CaNi5AlGa (Cmcm)

CaNi5AlGa was built from CaPd5Al2 (I4/mmm; itself a constructed crystal) by replacing 50% of the Al by Ga in an ordered pattern, then rearranging the Ga and Al atoms into a pattern of space group Cmcm, then replacing Pd by Ni.

How was it computed?
VASP relaxed the cell in r2SCAN, with PBE PAW potentials (Al, Ca_sv, Ni, Ga_d), a 500 eV cutoff, Gaussian smearing of 0.1 eV. A copy was also relaxed with the machine-learned potential PET-OMat-S.

Computing times, on virtual CPUs of a shared Intel Xeon server
Method | k-points | One run
r2SCAN (VASP) | 5×5×5 | 3.4 min on 16 CPUs
PET-OMat-S | n/a | under 1 s on 1 CPU
One run is the wall time to compute the 16-atom cell from scratch, at fixed geometry with those k-points, plus any analysis of its bands, orbitals and charges, which differs between methods.

The properties listed below are for a state with no moment on Ni. The density of states is a broadened average over interpolated bands, and can be 20% or more from the value at the Fermi level itself.

Where are the atoms?
The crystal is orthorhombic (Cmcm). Its primitive cell in fractional coordinates:
a, b, c = 5.663, 5.474, 7.236 Å; α, β, γ = 67.78°, 90°, 90°
Ga 0 0.2405 0.519
Ga 0.5 0.2595 0.481
Al 0.5 0.7657 0.4685
Al 0 0.7343 0.5315
Ca 0 0.0064 0.9872
Ca 0.5 0.4936 0.0128
Ni 0 0.5103 0.9794
Ni 0.5 0.9897 0.0206
Ni 0.725 0.3916 0.7126
Ni 0.275 0.8958 0.7126
Ni 0.775 0.1084 0.2874
Ni 0.225 0.6042 0.2874
Ni 0.725 0.8958 0.7126
Ni 0.275 0.3916 0.7126
Ni 0.775 0.6042 0.2874
Ni 0.225 0.1084 0.2874

What does the calculation predict?
Property | Method and value
Formation energy (eV/atom) | r2SCAN gives −0.204, PET-OMat-S gives −0.232
Volume per atom (Å³) | r2SCAN gives 12.98, PET-OMat-S gives 13.30
Bulk modulus (GPa) | PET-OMat-S gives 110
Density of states within 0.4 eV of E_F (states/eV per atom) | r2SCAN gives 0.63

It has no band gap in r2SCAN, and the states at the Fermi level are mainly Ni d.

What is known of its stability?
At 0 K, PET-OMat-S finds no imaginary vibration in a supercell of 64 atoms.